Relaxed structures: amorphous SiO2/HfO2 with an oxide layer of 75% Y and 25% Zr

Each slab has the added oxide between SiO2 below and HfO2 above. Learned potentials melted, quenched and relaxed it. DFT then relaxed only its middle, for up to 12 steps.

A slab (Hf24O109Si24Y6Zr2), relaxed in r2SCAN:
165
Lattice="10.5 0 0 0 10.5 0 0 0 29" pbc="T T F"
O 2.17 0.05 5.201
O 4.675 0.869 5.226
O 9.89 1.242 5.16
O 7.197 1.579 5.403
O 4.207 8.718 5.562
O 5.341 3.475 5.681
Si 3.661 10.243 5.831
Si 0.76 0.581 5.853
Si 5.706 1.906 5.946
O 4.379 6.017 5.94
O 2.787 3.875 6.043
Si 8.631 1.666 6.153
Si 4.265 4.461 6.395
Si 4.683 7.5 6.553
O 0.191 9.733 6.56
O 8.65 3.185 6.742
O 0.354 4.46 6.711
O 1.183 1.843 6.779
O 6.298 7.531 6.814
Si 1.56 3.396 6.99
O 8.454 5.859 7.117
Si 9.352 4.511 7.346
O 8.646 0.603 7.396
O 3.704 10.429 7.456
O 5.608 1.663 7.563
Si 7.62 7.162 7.701
O 8.622 8.437 7.698
Si 9.533 9.768 7.703
O 3.813 7.754 7.909
O 4.452 4.374 8.019
Si 4.726 0.668 8.486
O 2.054 3.38 8.535
O 9.582 4.357 8.942
O 6.703 6.503 8.892
Si 5.633 5.187 9.007
O 10.06 9.805 9.207
O 3.74 1.534 9.449
Si 3.739 7.269 9.478
O 6.81 4.205 9.565
O 5.73 10.454 9.553
O 1.119 1.305 9.68
Si 2.365 2.34 9.726
O 4.474 5.876 9.902
O 2.167 7.263 9.929
Si 8.397 4.421 10.102
Si 0.315 0.127 10.356
O 4.449 8.33 10.443
O 8.808 5.784 10.876
O 1.3 9.588 11.093
Si 5.991 0.221 11.154
O 2.427 3.003 11.166
O 8.386 3.221 11.192
Si 1.627 8.007 11.255
O 6.093 1.822 11.43
O 9.835 0.644 11.514
O 7.438 10.1 11.618
O 0.625 4.79 11.788
O 0.26 7.38 11.835
Si 9.986 5.905 12.032
Si 4.394 8.494 12.069
O 4.869 10.064 12.146
Si 7.236 2.677 12.209
Si 2.03 4.104 12.314
O 3.239 5.154 12.378
O 2.777 8.24 12.417
Si 8.64 0.24 12.517
O 5.253 7.484 12.93
O 8.069 1.635 13.182
O 6.608 3.752 13.222
Y 5.039 5.414 13.401
O 9.25 5.84 13.434
O 1.823 3.377 13.734
O 9.19 9.847 13.736
Y 0.937 9.23 14.091
O 1.246 7.071 14.478
O 1.362 0.668 15.122
O 3.757 5.197 15.255
O 6.434 5.45 15.322
Y 9.825 6.495 15.349
O 2.894 8.863 15.253
Y 7.577 3.517 15.387
O 7.844 7.712 15.604
Y 2.53 3.412 15.691
Zr 2.669 6.801 15.799
Y 8.303 9.841 15.841
O 7.164 1.354 15.952
O 4.181 1.538 15.976
O 10.292 8.734 16.038
Si 6.561 6.868 16.057
O 5.242 7.805 16.137
Zr 2.832 0.045 16.187
O 9.185 4.595 16.208
O 1.272 5.205 16.382
Hf 5.744 1.363 17.326
O 6.567 3.347 17.549
O 1.816 7.437 17.58
O 6.674 9.876 17.588
O 1.318 2.84 17.706
O 6.732 6.508 17.704
Hf 10.47 4.605 17.849
O 1.456 10.314 17.839
O 3.97 3.347 17.858
O 9.643 6.65 17.946
O 4.135 10.106 17.909
O 9.291 10.23 17.922
O 9.286 2.874 18.036
O 4.118 6.541 18.053
Hf 0.143 8.487 18.11
Hf 5.278 8.377 18.172
Hf 5.249 4.847 18.313
Hf 0.077 1.338 18.438
O 6.732 1.361 19.238
O 1.528 4.982 19.261
Hf 2.695 3.121 19.414
Hf 7.832 3.103 19.414
Hf 8.08 6.59 19.39
Hf 2.579 6.731 19.42
Hf 7.831 10.091 19.41
Hf 2.753 10.209 19.514
O 6.741 8.29 19.583
O 6.739 4.87 19.672
O 9.254 4.832 19.778
O 9.238 8.398 19.805
O 1.437 8.476 19.753
O 1.426 1.404 19.86
O 3.926 1.414 19.895
O 4.008 4.816 19.95
O 4.003 8.42 19.861
O 9.185 1.295 19.963
O 8.091 3.115 21.548
O 8.085 6.625 21.549
O 8.081 10.126 21.546
O 2.84 3.122 21.552
O 2.833 6.631 21.556
O 2.831 10.128 21.553
O 0.118 3.123 21.74
O 5.367 3.123 21.74
O 0.111 6.625 21.747
O 5.359 6.626 21.75
O 0.109 10.126 21.747
O 5.359 10.124 21.748
Hf 4.246 1.375 22.035
Hf 9.496 1.375 22.032
Hf 4.251 4.872 22.036
Hf 9.502 4.871 22.031
Hf 4.244 8.377 22.041
Hf 9.496 8.376 22.033
Hf 1.583 3.123 23.134
Hf 6.835 3.12 23.131
Hf 1.582 6.625 23.138
Hf 6.834 6.623 23.133
Hf 1.579 10.126 23.137
Hf 6.832 10.124 23.133
O 2.875 1.376 23.509
O 8.125 1.37 23.506
O 2.878 4.874 23.505
O 8.129 4.87 23.499
O 2.873 8.38 23.513
O 8.125 8.375 23.503
O 0.432 1.379 23.562
O 5.684 1.377 23.561
O 0.438 4.872 23.56
O 5.69 4.871 23.561
O 0.432 8.376 23.56
O 5.685 8.374 23.563

A slab (Hf24O109Si24Y6Zr2), relaxed in r2SCAN:
165
Lattice="10.5 0 0 0 10.5 0 0 0 29" pbc="T T F"
O 2.688 8.373 5.066
O 5.634 8.903 5.106
O 8.114 7.74 5.163
O 8.917 5.226 5.399
O 0.233 7.231 5.388
O 9.83 2.774 5.611
O 2.514 5.866 5.736
O 7.098 3.295 5.815
Si 9.237 6.753 5.826
Si 4.132 8.754 5.768
O 1.936 1.716 5.887
Si 1.753 7.309 5.914
Si 7.04 8.724 5.91
O 4.581 2.198 6.076
Si 8.638 3.799 6.112
O 4.945 4.82 6.057
O 7.721 10.191 6.129
Si 0.407 1.832 6.438
O 3.812 10.216 6.376
O 10.269 0.332 6.482
Si 5.612 3.394 6.48
Si 3.354 1.25 6.587
Si 3.883 5.871 6.631
O 4.424 7.41 6.656
Si 8.854 0.055 7.242
O 9.16 6.843 7.449
O 6.888 8.104 7.432
O 1.863 7.658 7.533
O 8.757 3.938 7.739
O 0.353 2.418 7.976
O 8.46 1.379 8.092
O 5.71 3.415 8.084
O 3.043 1.366 8.156
O 3.432 5.638 8.186
Si 8.254 7.881 8.304
O 9.001 9.326 8.286
Si 9.342 2.672 8.57
Si 2.546 6.866 8.811
Si 5.528 3.324 9.646
Si 3.568 1.168 9.669
O 3.622 7.676 9.721
O 7.915 7.321 9.766
O 3.82 10.119 9.842
O 5.007 1.847 9.967
O 1.515 6.305 9.97
O 9.336 2.808 10.161
O 6.944 3.769 10.232
O 4.433 4.327 10.295
O 2.497 1.752 10.726
Si 4.246 8.832 10.688
O 5.905 8.721 10.761
Si 6.914 7.487 11.048
Si 8.086 3.124 11.158
O 5.894 6.264 11.344
O 1.47 4.082 11.422
Si 1.743 5.674 11.477
Si 4.717 5.209 11.607
O 9.702 10.176 11.652
O 7.377 1.801 11.782
Si 1.883 2.614 11.933
O 3.291 5.856 12.034
O 3.713 8.949 12.19
O 8.529 4.124 12.296
O 7.962 7.471 12.301
O 0.566 1.878 12.499
O 0.738 6.383 12.55
Y 10.024 8.274 12.556
Si 10.111 0.648 12.835
O 5.313 4.233 12.759
Si 7.351 1.333 13.329
O 2.826 2.686 13.255
Y 8.549 5.647 13.644
O 6.623 10.465 13.633
O 8.928 1.317 13.738
O 0.262 10.037 13.926
Y 4.676 9.67 13.983
Si 5.887 3.899 14.212
O 6.708 2.533 14.277
O 9.675 7.41 14.559
O 6.738 5.176 14.788
O 4.669 7.904 15.126
O 4.118 0.863 15.221
Zr 3.149 2.48 15.176
O 4.62 3.957 15.238
O 9.805 4.496 15.167
Y 0.791 6.251 15.373
O 1.412 1.343 15.875
Y 4.998 6.156 15.912
O 1.868 4.178 16.014
Zr 0.19 10.023 15.954
Hf 10.392 2.861 16.137
O 1.49 8.305 16.074
O 9.379 1.091 16.294
O 9.129 9.362 17.59
Y 7.57 1.097 17.689
O 6.403 3.035 17.715
O 9.041 3.241 17.696
O 1.032 6.226 17.695
O 3.564 6.363 17.711
O 6.298 6.354 17.69
O 6.44 9.671 17.734
O 3.545 2.779 17.766
O 1.075 10.007 17.848
O 1.01 2.784 17.929
O 8.804 6.337 17.886
O 3.539 9.836 17.942
Hf 2.284 8.122 17.971
Hf 2.231 4.529 18.111
Hf 7.535 4.653 18.214
Hf 7.591 8.041 18.196
Hf 2.33 1.089 18.255
Hf 5.001 2.842 19.268
Hf 10.211 6.326 19.334
Hf 5.034 9.833 19.306
O 6.034 1.098 19.407
Hf 10.141 2.806 19.436
Hf 4.891 6.374 19.375
O 0.84 8.073 19.429
Hf 10.175 9.84 19.355
O 8.831 1.067 19.61
O 0.813 4.586 19.605
O 6.079 4.655 19.632
O 6.115 8.032 19.63
O 0.864 1.085 19.713
O 3.549 4.606 19.724
O 3.572 1.138 19.829
O 3.557 8.004 19.774
O 8.805 8.131 19.84
O 8.769 4.557 19.851
O 4.691 2.841 21.47
O 9.942 2.833 21.473
O 4.697 6.333 21.471
O 9.946 6.336 21.47
O 4.696 9.831 21.473
O 9.945 9.833 21.472
O 2.166 2.834 21.668
O 7.416 2.835 21.667
O 2.172 6.337 21.662
O 7.421 6.336 21.669
O 2.169 9.835 21.668
O 7.419 9.834 21.664
Hf 3.282 1.085 21.957
Hf 8.533 1.085 21.956
Hf 3.285 4.586 21.954
Hf 8.533 4.585 21.956
Hf 3.288 8.086 21.956
Hf 8.538 8.085 21.957
Hf 0.696 2.833 23.056
Hf 5.946 2.835 23.054
Hf 0.703 6.335 23.052
Hf 5.95 6.335 23.056
Hf 0.7 9.832 23.056
Hf 5.953 9.833 23.054
O 4.656 1.091 23.425
O 9.905 1.086 23.429
O 4.653 4.588 23.431
O 9.906 4.588 23.427
O 4.661 8.084 23.43
O 9.912 8.086 23.43
O 1.846 1.084 23.483
O 7.096 1.083 23.479
O 1.847 4.585 23.477
O 7.095 4.584 23.481
O 1.853 8.083 23.479
O 7.102 8.086 23.482

A slab (Hf24O109Si24Y6Zr2), relaxed in r2SCAN:
165
Lattice="10.5 0 0 0 10.5 0 0 0 29" pbc="T T F"
O 8.064 9.692 5.032
O 6.904 7.275 5.273
O 8.141 2.042 5.473
O 1.685 6.778 5.543
O 9.667 7.594 5.547
O 1.143 9.414 5.537
O 4.306 6.373 5.669
Si 8.178 8.204 5.737
O 1.596 1.596 5.851
O 2.412 4.269 5.911
Si 8.206 0.493 6.027
Si 0.683 7.931 6.071
O 10.346 3.455 6.226
Si 2.838 5.842 6.197
Si 5.647 7.048 6.325
Si 0.858 0.258 6.419
O 9.749 0.4 6.541
Si 1.409 3.101 6.484
Si 8.802 3.103 6.55
O 8.108 4.556 6.725
O 6.993 0.261 7.122
O 5.395 8.51 7.055
O 7.948 8.412 7.358
O 6.148 6.028 7.473
O 0.767 7.976 7.701
O 2.857 6.079 7.79
Si 6.639 9.309 7.79
O 8.52 2.298 7.946
O 1.36 10.481 7.941
Si 7.375 5.182 8.042
O 1.627 2.932 8.071
Si 0.899 9.18 8.792
O 6.852 3.969 8.976
O 8.117 6.187 9.1
Si 7.77 2.671 9.33
Si 3.322 5.763 9.267
O 6.252 9.502 9.309
O 3.541 4.175 9.441
Si 2.417 2.942 9.498
O 10.005 9.609 9.511
O 4.71 6.512 9.594
O 6.766 1.544 9.925
O 1.875 8.736 10.03
O 3.341 1.895 10.258
O 8.861 3.084 10.439
O 2.222 6.225 10.352
Si 6.6 0.037 10.489
O 1.288 3.465 10.551
Si 7.965 6.635 10.656
O 9.127 7.679 11.014
Si 9.456 9.28 10.993
O 7.986 10.006 11.135
Si 5.025 6.704 11.181
O 6.56 7.351 11.217
Si 2.298 7.634 11.18
O 8.104 5.359 11.587
O 5.522 10.348 11.645
Y 4.337 3.264 11.726
O 3.896 7.795 11.668
Si 8.672 3.882 11.854
O 4.96 5.301 11.923
Si 0.962 3.234 12.104
O 10.255 9.66 12.291
O 10.2 4.272 12.414
O 0.466 1.797 12.47
O 1.475 7.484 12.545
O 7.677 3.125 12.798
O 2.963 10.489 12.802
Si 4.507 0.284 12.928
O 2.338 3.664 12.968
O 5.026 1.817 13.188
Y 7.113 8.922 13.294
O 8.181 0.163 13.823
Hf 10.16 0.566 13.808
Y 10.405 6.243 13.905
O 8.443 7.295 13.969
O 5.073 9.717 14.027
Y 2.506 8.836 14.2
Y 7.176 1.954 14.53
Si 2.286 3.694 14.702
O 9.56 2.097 14.952
O 0.839 4.374 14.955
O 2.275 2.175 15.201
O 1.018 7.468 15.23
O 0.687 10.059 15.16
O 3.45 4.652 15.256
O 4.018 7.629 15.344
O 6.858 8.699 15.428
O 9.266 5.58 15.771
Zr 7.736 6.955 15.858
O 5.869 0.905 16.046
O 6.286 5.558 16
O 7.72 3.327 16.122
Hf 9.789 3.63 16.211
Hf 5.087 9.241 16.215
O 3.144 9.996 16.218
Hf 4.345 6.001 16.468
Hf 0.231 8.493 16.706
Zr 2.042 1.048 16.876
O 8.91 7.968 17.214
Si 5.35 1.395 17.488
O 3.886 2.126 17.513
O 0.647 2.663 17.467
O 5.455 7.639 17.477
Hf 7.01 4.22 17.7
O 0.481 10.192 17.732
O 4.981 4.624 17.895
O 0.753 7.137 18.124
O 5.148 10.374 18.134
O 9.134 4.128 18.236
O 6.282 2.429 18.334
O 3.418 6.561 18.601
O 7.205 6.049 18.753
O 2.389 0.711 19.003
Y 9.207 6.745 19.177
O 2.281 3.884 19.306
Hf 0.358 3.397 19.372
Hf 4.137 3.388 19.373
Hf 5.363 6.767 19.353
Hf 0.731 10.25 19.728
Hf 1.839 6.936 19.751
Hf 3.986 10.233 19.804
O 2.368 8.851 19.923
O 0.121 5.339 20.137
O 10.406 1.582 20.151
O 5.052 8.538 20.219
O 10.251 8.504 20.18
O 4.598 1.59 20.255
O 4.91 5.024 20.293
O 1.169 3.341 21.854
O 6.424 3.338 21.862
O 1.173 6.837 21.854
O 6.424 6.831 21.859
O 1.169 10.334 21.853
O 6.418 10.34 21.861
O 3.894 3.337 22.047
O 9.138 10.337 22.046
O 9.145 3.341 22.058
O 3.897 6.837 22.055
O 9.145 6.841 22.051
O 3.892 10.34 22.056
Hf 5.009 1.589 22.345
Hf 10.254 1.587 22.334
Hf 5.011 5.086 22.342
Hf 10.259 5.091 22.339
Hf 5.007 8.588 22.342
Hf 10.258 8.591 22.336
Hf 2.421 3.337 23.438
Hf 7.672 3.338 23.449
Hf 2.421 6.836 23.442
Hf 7.674 6.837 23.444
Hf 2.418 10.337 23.441
Hf 7.672 10.336 23.442
O 1.122 1.587 23.806
O 6.375 1.591 23.821
O 1.123 5.092 23.817
O 6.375 5.087 23.82
O 1.125 8.589 23.811
O 6.377 8.587 23.812
O 3.563 1.592 23.866
O 8.817 1.583 23.862
O 3.565 5.083 23.861
O 8.819 5.092 23.867
O 3.566 8.586 23.866
O 8.819 8.59 23.864

A slab (Hf24O109Si24Y6Zr2), relaxed in r2SCAN:
165
Lattice="10.5 0 0 0 10.5 0 0 0 29" pbc="T T F"
O 3.106 8.949 5.056
O 0.48 10.253 5.085
O 5.95 8.423 5.207
O 4.925 0.256 5.537
O 8.492 9.428 5.644
Si 4.584 9.181 5.734
O 8.967 1.576 5.785
Si 1.683 9.349 5.779
O 7.892 6.78 5.882
Si 9.61 0.079 5.963
Si 7.364 8.308 6.051
O 0.907 7.991 6.172
O 6.48 2.259 6.3
O 8.209 4.13 6.476
O 10.202 5.732 6.595
Si 5.309 1.259 6.741
Si 8.014 2.541 6.707
Si 8.597 5.654 6.826
O 3.987 2.076 7.109
O 2.145 10.183 7.091
Si 0.682 6.831 7.251
O 4.511 8.769 7.328
O 10.131 0.107 7.521
O 2.105 6.207 7.622
O 7.072 8.589 7.635
O 5.833 0.377 8.003
Si 1.116 0.447 8.084
O 1.533 2.036 8.069
O 8.243 2.182 8.279
Si 3.064 2.583 8.307
Si 5.747 9.278 8.273
O 3.358 4.165 8.375
O 8.265 6.064 8.376
O 0.012 7.313 8.655
Si 2.675 5.5 8.942
Si 9.014 7.301 9.288
O 3.916 6.451 9.401
O 8.922 8.98 9.382
O 1.016 10.221 9.531
O 3.563 1.813 9.62
O 5.561 8.639 9.714
Si 8.064 1.676 9.825
O 6.969 0.468 10.175
O 1.759 5.146 10.245
Si 10.036 9.922 10.162
O 9.427 0.945 10.315
Si 4.626 7.464 10.425
O 7.552 2.857 10.86
O 8.834 6.973 10.878
O 3.425 8.393 11.053
Si 3.54 1.926 11.214
O 5.585 6.767 11.477
O 5.051 2.297 11.622
O 10.242 9.128 11.57
Si 6.765 10.329 11.626
O 2.503 3.02 11.748
O 3.065 0.5 11.793
Si 2.084 4.648 11.796
Si 6.548 2.595 12.144
Si 9.048 8.104 12.068
Si 3.731 9.569 12.092
O 7.741 9.168 12.176
O 5.34 9.84 12.158
O 3.361 5.365 12.449
O 7.055 1.091 12.72
O 0.907 4.572 12.866
O 6.381 3.649 13.348
Y 5.235 5.77 13.267
O 9.199 7.506 13.524
O 3.278 9.077 13.546
O 6.178 7.669 14.378
O 1.59 0.955 14.505
Y 1.714 3.391 14.475
Y 7.067 9.876 14.518
O 9.47 10.155 14.455
O 4.829 0.43 15.03
Si 0.126 0.56 15.126
O 3.715 3.336 15.212
Zr 3.062 9.999 15.202
O 1.576 7.959 15.287
O 10.04 2.118 15.393
Y 5.589 2.513 15.426
Y 9.91 8.145 15.435
O 4.285 6.093 15.489
O 7.57 1.188 15.825
O 1.224 5.017 15.965
O 7.687 3.731 16.095
Si 8.594 2.377 16.183
Hf 2.484 6.543 16.242
Zr 5.732 7.321 16.22
O 7.569 8.707 16.325
O 4.175 8.667 16.404
O 0.602 10.099 16.362
O 9.166 2.615 17.724
O 9.736 7.955 17.803
O 5.751 2.862 17.853
O 5.949 5.51 17.876
O 2.543 2.857 18.009
O 2.279 7.978 17.97
O 5.888 0.04 18.14
O 2.53 0.058 18.103
Y 0.68 4.128 18.054
O 9.243 5.294 18.096
O 2.677 5.49 18.077
O 5.876 8.072 18.183
Hf 7.575 4.139 18.251
Hf 7.648 9.331 18.311
O 9.349 10.484 18.258
Hf 4.14 3.997 18.44
Hf 0.684 9.378 18.377
Hf 4.162 9.298 18.478
Hf 9.492 6.719 19.534
Hf 2.38 1.506 19.573
Hf 5.9 1.457 19.597
Hf 9.355 1.463 19.614
O 0.558 2.548 19.625
O 7.617 2.657 19.691
Hf 5.936 6.67 19.66
Hf 2.35 6.757 19.673
O 7.784 7.858 19.701
O 4.178 2.623 19.907
O 0.654 7.928 19.916
O 4.101 7.853 19.888
O 0.712 0.098 20.045
O 7.539 5.327 20.035
O 0.706 5.38 19.974
O 4.172 0.109 20.084
O 7.586 0.122 20.079
O 4.273 5.3 20.055
O 2.406 1.245 21.724
O 5.907 1.244 21.728
O 9.407 1.245 21.728
O 2.408 6.496 21.733
O 5.907 6.492 21.731
O 9.411 6.496 21.73
O 2.411 3.969 21.923
O 5.909 3.966 21.924
O 9.41 3.969 21.928
O 2.41 9.217 21.926
O 5.91 9.216 21.922
O 9.409 9.217 21.924
Hf 0.66 5.084 22.215
Hf 4.16 5.083 22.213
Hf 7.66 5.081 22.212
Hf 0.658 10.332 22.209
Hf 4.161 10.33 22.208
Hf 7.661 10.332 22.211
Hf 2.41 2.494 23.31
Hf 5.909 2.494 23.314
Hf 9.409 2.494 23.314
Hf 2.409 7.746 23.318
Hf 5.909 7.745 23.314
Hf 9.409 7.745 23.315
O 0.659 1.199 23.681
O 4.159 1.198 23.679
O 7.66 1.198 23.685
O 0.662 3.639 23.738
O 4.159 3.64 23.738
O 7.658 3.639 23.74
O 4.161 6.449 23.686
O 7.66 6.449 23.684
O 0.658 6.45 23.689
O 0.659 8.893 23.738
O 4.16 8.891 23.738
O 7.658 8.89 23.739

A slab (Hf24O109Si24Y6Zr2), relaxed in r2SCAN:
165
Lattice="10.5 0 0 0 10.5 0 0 0 29" pbc="T T F"
O 5.563 3.87 5.128
O 8.309 4.967 5.142
O 2.836 3.386 5.362
O 0.028 6.51 5.402
O 0.514 9.245 5.517
O 0.252 3.848 5.625
O 1.137 1.319 5.82
Si 7.028 4.199 5.83
Si 9.777 5.136 5.864
O 6.629 0.207 6.022
O 9.182 0.542 6.041
O 7.637 2.713 6.038
Si 4.324 3.213 6.004
O 4.456 1.588 6.133
Si 1.472 2.885 6.098
Si 0.607 7.782 6.232
O 4.326 9.26 6.181
Si 0.201 0.11 6.353
Si 7.81 1.194 6.538
O 2.194 7.564 6.55
Si 5.103 0.162 6.574
O 6.644 5.121 7.125
Si 3.623 8.075 7.12
O 4.559 6.758 7.334
O 4.365 4.037 7.427
O 9.522 5.233 7.451
O 10.154 7.907 7.555
O 1.792 2.909 7.69
Si 5.218 5.362 7.893
O 0.399 10.289 7.974
O 7.838 1.337 8.14
O 5.194 0.178 8.182
O 3.38 8.829 8.546
Si 10.381 8.952 8.787
Si 9.577 5.113 9.13
Si 1.206 3.36 9.161
O 10.135 3.549 9.165
Si 4.489 9.735 9.334
O 8.94 9.297 9.43
Y 3.931 2.647 9.486
O 5.999 2.589 9.464
O 2.3 4.482 9.506
O 5.382 5.263 9.464
Si 7.289 1.684 9.624
O 8.037 5.188 9.728
O 0.819 8.548 9.98
O 5.427 8.618 10.045
O 0.1 5.904 10.074
O 1.648 2.132 10.193
O 6.975 0.243 10.346
O 3.916 0.39 10.291
Si 6.646 5.175 10.543
O 8.38 2.303 10.669
Si 8.219 9.784 10.784
Y 2.211 5.854 11.237
O 3.899 3.788 11.327
O 6.258 6.459 11.429
Si 6.099 8.04 11.423
O 2.671 7.962 11.508
Si 1.324 8.83 11.494
O 7.623 8.533 11.564
O 1.514 10.436 11.601
Si 1.4 1.545 11.729
O 6.494 4.031 11.669
O 9.131 0.111 11.831
Si 8.937 1.73 12.098
O 0.009 2.199 12.249
Si 5.121 3.41 12.284
Y 4.175 0.002 12.481
O 5.217 8.547 12.647
O 5.384 1.843 12.656
O 0.369 8.41 12.729
O 2.584 1.83 12.767
O 8.056 2.037 13.39
O 3.17 6.011 13.354
O 4.85 3.956 13.788
O 3.095 9.834 14.195
Si 3.632 4.877 14.426
Y 4.291 7.883 14.532
Zr 6.381 1.989 14.645
Hf 0.07 9.178 14.561
O 5.921 10.396 14.626
O 2.373 3.991 14.904
Y 2.617 1.421 14.968
O 8.734 9.115 15.04
O 0.531 0.482 15.248
O 6.922 3.764 15.598
O 4.477 5.717 15.557
O 6.369 7.614 15.636
O 1.006 7.993 15.873
O 4.519 2.095 15.974
Hf 7.062 9.62 16.011
O 7.43 1.238 16.223
Hf 6.42 5.695 16.426
Y 0.881 4.191 16.599
O 3.58 8.36 16.59
O 1.913 2.187 16.914
Si 2.001 8.403 17.068
O 9.641 2.758 17.173
Hf 0.129 1.003 17.278
Hf 7.593 2.971 17.401
O 8.135 5.049 17.471
O 1.73 9.926 17.598
Hf 3.865 2.841 17.746
O 9.219 10.082 17.687
O 5.593 4.054 17.755
O 2.712 4.515 17.754
O 5.85 9.523 17.811
O 0.386 5.668 18.014
O 5.944 6.622 18.159
O 2.246 7.49 18.393
Hf 4.442 7.98 18.44
O 6.733 1.787 18.797
O 3.862 1.25 18.983
O 0.721 1.347 19.147
O 8.973 7.291 19.194
Hf 9.264 5.385 19.287
Hf 5.779 0.252 19.45
Zr 2.126 5.537 19.383
Hf 9.208 9.18 19.432
Hf 2.14 0.14 19.553
Hf 5.565 5.122 19.561
O 4.038 6.515 19.764
O 3.951 3.964 19.927
O 7.487 4.39 19.935
O 4.034 9.361 19.881
O 0.616 9.267 20.038
O 7.346 9.533 20.039
O 0.481 4.428 20.068
O 2.216 0.143 21.628
O 5.721 0.141 21.627
O 9.22 0.144 21.628
O 2.225 5.393 21.641
O 5.724 5.392 21.641
O 9.227 5.398 21.647
O 2.22 2.866 21.832
O 5.723 2.866 21.83
O 9.223 2.87 21.836
O 2.225 8.114 21.825
O 5.723 8.111 21.826
O 9.224 8.116 21.834
Hf 0.473 3.984 22.129
Hf 3.973 3.981 22.121
Hf 7.473 3.984 22.127
Hf 0.475 9.232 22.11
Hf 3.974 9.23 22.108
Hf 7.472 9.229 22.111
Hf 2.22 1.391 23.216
Hf 5.721 1.391 23.215
Hf 9.22 1.391 23.217
Hf 2.226 6.647 23.223
Hf 5.724 6.645 23.224
Hf 9.226 6.648 23.23
O 0.468 0.097 23.585
O 3.971 0.098 23.579
O 7.47 0.097 23.584
O 3.971 2.539 23.645
O 7.47 2.539 23.649
O 0.481 5.351 23.605
O 3.976 5.35 23.596
O 7.474 5.35 23.602
O 0.478 7.794 23.643
O 3.974 7.795 23.644
O 7.472 7.793 23.645
O 0.471 2.538 23.65

A slab (Hf24O109Si24Y6Zr2), relaxed in r2SCAN:
165
Lattice="10.5 0 0 0 10.5 0 0 0 29" pbc="T T F"
O 8.124 0.929 5.243
O 9.106 3.44 5.443
O 7.974 6.078 5.387
O 0.269 1.223 5.515
O 7.489 8.835 5.46
O 5.513 0.102 5.556
Si 9.298 1.867 5.881
Si 7.098 10.354 5.904
O 2.879 0.58 6.055
O 4.642 2.486 6.147
Si 7.268 7.373 6.14
Si 8.251 4.642 6.165
O 5.643 7.14 6.18
O 1.047 9.253 6.319
Si 1.318 0.357 6.435
Si 4.408 0.924 6.439
O 6.774 4.021 6.365
O 4.247 4.987 6.402
O 2.831 7.26 6.499
Si 5.257 3.793 6.834
Si 4.265 6.544 6.822
Si 1.547 7.996 7.226
O 7.22 0.104 7.516
O 9.171 1.807 7.501
O 0.276 7.023 7.508
O 9.016 5.047 7.554
O 8.074 7.434 7.574
O 4.71 0.629 8.029
O 1.049 0.831 7.972
Si 9.333 6.546 8.128
O 5.75 8.758 8.333
O 5.366 3.629 8.446
O 4.401 6.579 8.444
O 2.059 8.61 8.633
Si 6.03 10.327 8.57
Si 10.263 1.562 8.653
O 2.837 3.448 9.006
O 0.229 3.009 9.18
Si 5.309 7.582 9.329
Si 4.271 3.85 9.656
O 9.23 6.766 9.719
O 9.649 0.725 9.874
Si 1.511 3.466 10.003
O 6.347 0.143 10.082
O 6.539 6.797 10.059
Si 2.7 8.575 10.137
O 1.242 5.046 10.329
O 4.299 8.303 10.343
O 3.867 5.201 10.582
O 4.929 2.906 10.775
Si 7.997 6.842 10.753
O 2.487 9.981 10.915
O 2.095 7.339 10.995
Y 8.09 0.26 11.148
Si 2.427 5.766 11.147
O 1.747 2.743 11.425
O 8.004 8.263 11.598
O 8.277 5.638 11.794
Si 5.361 2.185 12.101
O 6.971 1.908 12.177
O 4.383 0.911 12.337
Si 3.076 10.442 12.357
O 2.284 5.392 12.742
O 9.531 3.496 13.042
Si 9.089 5.063 13.076
O 10.077 8.543 13.126
O 1.833 0.514 13.241
Si 8.499 8.55 13.159
O 3.649 9.138 13.18
O 8.037 10.109 13.406
Y 1.23 2.668 13.471
O 5.205 3.107 13.454
O 10.323 5.985 13.495
Si 1.369 5.864 14.016
Y 7.615 2.804 14.14
O 7.892 5.028 14.224
O 7.604 7.745 14.29
O 1.885 7.266 14.626
Y 0.674 9.587 14.561
O 4.855 6.471 14.683
Zr 3.783 8.178 14.834
O 10.298 1.286 14.894
O 1.404 4.609 15.031
O 2.767 2.44 15.195
O 6.358 1.274 15.265
Hf 4.725 2.423 15.273
Zr 6.61 6.234 15.345
Y 7.359 9.861 15.518
O 5.896 4.069 15.824
O 2.478 9.4 15.897
O 5.388 8.945 15.963
O 9.478 9.03 15.983
O 8.813 3.129 16.145
Si 9.764 1.802 16.313
Y 2.242 3.786 16.941
O 8.759 0.834 17.169
O 0.374 2.507 17.338
O 6.614 7.037 17.279
O 4.278 2.56 17.37
O 0.68 0.085 17.724
O 4.001 5.108 17.71
O 7.582 4.81 17.831
O 0.449 5.132 17.76
Hf 2.362 9.427 17.848
O 4.146 10.463 17.829
Hf 5.677 3.98 17.857
Hf 9.582 9.243 17.901
Hf 9.364 3.95 18.027
O 7.431 9.626 17.967
O 3.667 7.886 18.129
Hf 5.552 8.911 18.065
O 0.893 8.09 18.305
O 9.06 7.545 18.938
O 6.159 2.333 18.986
O 2.344 2.483 19.128
Hf 7.641 0.926 19.18
Hf 4.146 1.388 19.176
Hf 7.42 6.44 19.162
Hf 0.676 1.399 19.267
O 9.245 2.422 19.327
Hf 4.074 6.33 19.284
Hf 0.408 6.427 19.264
O 5.797 7.615 19.61
O 5.738 5.066 19.685
O 5.792 10.434 19.738
O 9.382 10.383 19.726
O 2.324 10.48 19.726
O 9.262 5.181 19.755
O 2.246 5.608 19.767
O 0.545 1.118 21.377
O 4.045 1.125 21.373
O 7.545 1.125 21.375
O 0.549 6.368 21.38
O 4.046 6.377 21.378
O 7.545 6.378 21.38
O 0.548 3.842 21.571
O 4.046 3.85 21.574
O 7.55 3.852 21.568
O 0.546 9.092 21.561
O 4.047 9.099 21.575
O 7.545 9.099 21.574
Hf 2.296 4.964 21.863
Hf 5.798 4.968 21.859
Hf 9.3 4.966 21.862
Hf 2.295 10.212 21.855
Hf 5.796 10.216 21.86
Hf 9.297 10.215 21.856
Hf 0.546 2.375 22.962
Hf 4.045 2.377 22.959
Hf 7.546 2.381 22.957
Hf 0.546 7.63 22.96
Hf 4.045 7.627 22.964
Hf 7.546 7.631 22.965
O 2.295 1.083 23.327
O 5.793 1.087 23.33
O 9.295 1.085 23.328
O 2.299 6.335 23.334
O 5.794 6.337 23.333
O 9.296 6.337 23.333
O 2.294 3.524 23.391
O 5.799 3.528 23.383
O 9.296 3.527 23.388
O 2.291 8.777 23.386
O 5.796 8.779 23.392
O 9.3 8.779 23.384
